Relaxed structures: Fm-3m Pt(111) on Fm-3m Cu(110)

5 cells of Pt(111) on 4 of Cu(110), with [1-21] along [1-10]; the film is strained by +4.7% and +2.6% in the plane and −4.2% along its normal. The learned potential PET-MAD placed the film on the substrate, for up to three pairs of terminations. DFT then relaxed up to 6 Å on each side of the interface, with the rest of the substrate held and the rest of the film rigid, and the same atoms of each slab alone.

The interface (Cu40Pt30), relaxed in r2SCAN+rVV10:
70
Lattice="-5.0479 0 0 -2.5239 -7.1388 0 0 0 38.4" pbc="T T F"
Cu -6.306 -5.356 7.265
Cu -3.782 -5.356 7.265
Cu -3.782 -1.787 7.265
Cu -1.258 -1.787 7.265
Cu -5.044 -3.571 8.4
Cu -2.52 -3.571 8.4
Cu -5.044 -0.002 8.4
Cu -2.52 -0.002 8.4
Cu -6.305 -5.354 9.697
Cu -3.781 -5.354 9.697
Cu -3.781 -1.784 9.697
Cu -1.257 -1.784 9.697
Cu -5.046 -3.57 10.933
Cu -2.523 -3.57 10.933
Cu -5.046 0 10.933
Cu -2.523 0 10.933
Cu -6.31 -5.354 12.171
Cu -3.786 -5.354 12.171
Cu -3.786 -1.785 12.171
Cu -1.262 -1.785 12.171
Cu -5.053 -3.571 13.447
Cu -2.529 -3.569 13.445
Cu -2.529 -0.001 13.449
Cu -0.005 0 13.448
Cu -6.321 -5.357 14.72
Cu -3.795 -5.357 14.709
Cu -3.797 -1.785 14.709
Cu -1.271 -1.785 14.72
Cu -2.538 -3.572 15.947
Cu -5.064 -3.572 15.953
Cu -2.539 -0.001 15.957
Cu -0.015 -0.002 15.957
Cu -3.808 -5.357 17.24
Cu -3.808 -1.786 17.235
Cu -6.329 -5.367 17.261
Cu -1.281 -1.776 17.259
Cu -2.548 -7.133 18.423
Cu -5.084 -3.569 18.398
Cu -2.533 -3.571 18.384
Cu -2.548 -0.014 18.424
Pt -6.354 -5.12 20.099
Pt -1.313 -2.045 20.112
Pt -3.824 -6.337 20.429
Pt -3.827 -0.818 20.425
Pt -3.8 -3.578 20.497
Pt -5.535 -6.395 22.538
Pt -5.582 -3.568 22.483
Pt -0.487 -0.741 22.538
Pt -2.929 -5.006 22.584
Pt -2.934 -2.129 22.583
Pt -7.176 -6.44 24.723
Pt -4.661 -4.985 24.703
Pt -2.118 -3.568 24.73
Pt -4.663 -2.152 24.703
Pt -2.125 -0.698 24.725
Pt -3.803 -6.418 26.862
Pt -6.326 -4.991 26.862
Pt -3.802 -3.563 26.862
Pt -1.279 -2.135 26.862
Pt -3.803 -0.707 26.862
Pt -5.471 -6.416 29.011
Pt -2.947 -4.989 29.011
Pt -5.471 -3.561 29.011
Pt -2.947 -2.133 29.011
Pt -0.423 -0.705 29.011
Pt -7.135 -6.413 31.197
Pt -4.611 -4.985 31.197
Pt -2.088 -3.557 31.197
Pt -4.611 -2.129 31.197
Pt -2.088 -0.702 31.197

The strained slab of Fm-3m Pt(111) alone (Pt30), relaxed in r2SCAN+rVV10:
30
Lattice="-5.0479 0 0 -2.5239 -7.1388 0 0 0 24" pbc="T T F"
Pt -3.874 -6.443 6.614
Pt -6.398 -5.016 6.614
Pt -3.874 -3.588 6.614
Pt -1.351 -2.16 6.614
Pt -3.874 -0.732 6.614
Pt -5.527 -6.441 8.798
Pt -3.003 -5.013 8.798
Pt -5.527 -3.585 8.798
Pt -3.003 -2.158 8.798
Pt -0.479 -0.73 8.798
Pt -7.195 -6.437 10.938
Pt -4.671 -5.009 10.938
Pt -2.147 -3.581 10.938
Pt -4.671 -2.154 10.938
Pt -2.147 -0.726 10.938
Pt -3.825 -6.436 13.078
Pt -6.349 -5.008 13.078
Pt -3.825 -3.581 13.078
Pt -1.301 -2.153 13.078
Pt -3.825 -0.725 13.078
Pt -5.493 -6.434 15.227
Pt -2.969 -5.006 15.227
Pt -5.493 -3.578 15.227
Pt -2.969 -2.151 15.227
Pt -0.445 -0.723 15.227
Pt -7.158 -6.43 17.413
Pt -4.634 -5.003 17.413
Pt -2.11 -3.575 17.413
Pt -4.634 -2.147 17.413
Pt -2.11 -0.719 17.413
